Computed properties of Sr4Mg2Sb3As (Cm)

Sr4Mg2Sb3As was built from Sr2MgSb2 (Cmc21; itself a constructed crystal) by replacing 25% of the Sb by As in an ordered pattern.

The geometry is from r2SCAN (our DFT code, 500 eV cutoff) under symmetry constraints. Single-point runs followed with the hybrid HSE06 (VASP). Values from PBEsol (our DFT code) follow a separate relaxation.

Computing times, on virtual CPUs of a shared AMD EPYC server
Method | k-points | One run
r2SCAN (our DFT code) | 6×3×6 | 2.4 min on 1 CPU
PBEsol (our DFT code) | 6×3×6 | 84 s on 1 CPU
r2SCAN+rVV10 (VASP) | 6×3×6 | not given
HSE06 (VASP) | 3×2×3 | not given
One run is the wall time to compute the 10-atom cell from scratch, at fixed geometry with those k-points, plus any analysis of its bands, orbitals and charges, which differs between methods.

Spin-orbit coupling is left out of the properties listed below, though the crystal holds Sb.

The crystal is monoclinic (Cm). Its primitive cell in extended XYZ format, in Å:
10
Lattice="0 0 4.6642 -8.1008 -0.0271 0 -0.0305 -8.7431 2.3321" pbc="T T T"
Mg -5.264 -1.649 2.332
Mg -1.273 -7.048 4.664
Sr -4.03 -8.07 2.332
Sr -8.098 -0.598 4.664
Sr -6.947 -5.187 2.332
Sr -2.71 -3.688 4.664
As -1.897 -5.824 2.332
Sb -5.972 -3.054 4.664
Sb -2.362 -1.121 2.332
Sb -6.442 -7.625 4.664

At 0 K, r2SCAN finds no imaginary vibration at the zone centre. Its r2SCAN energy of mixing from Sr2MgSb2 and Sr2MgAs2 in the Cmc21 structure is +5 meV/atom.

Property | Method and value
Band gap (eV) | r2SCAN gives 1.28, HSE06 gives 1.47, PBEsol gives 0.85
Formation energy (eV/atom) | r2SCAN gives −1.164, PBEsol gives −0.972
Volume per atom (Å³) | r2SCAN gives 33.03, PBEsol gives 31.93
Mean static permittivity | r2SCAN gives 14.3
Bulk modulus (GPa) | PBEsol gives 37
Harmonic-mean electron mass (m_e) | r2SCAN gives 0.333, PBEsol gives 0.297

In r2SCAN the gap is indirect; the valence edge is mainly Sb p; the conduction edge is mainly Sr d and Mg s.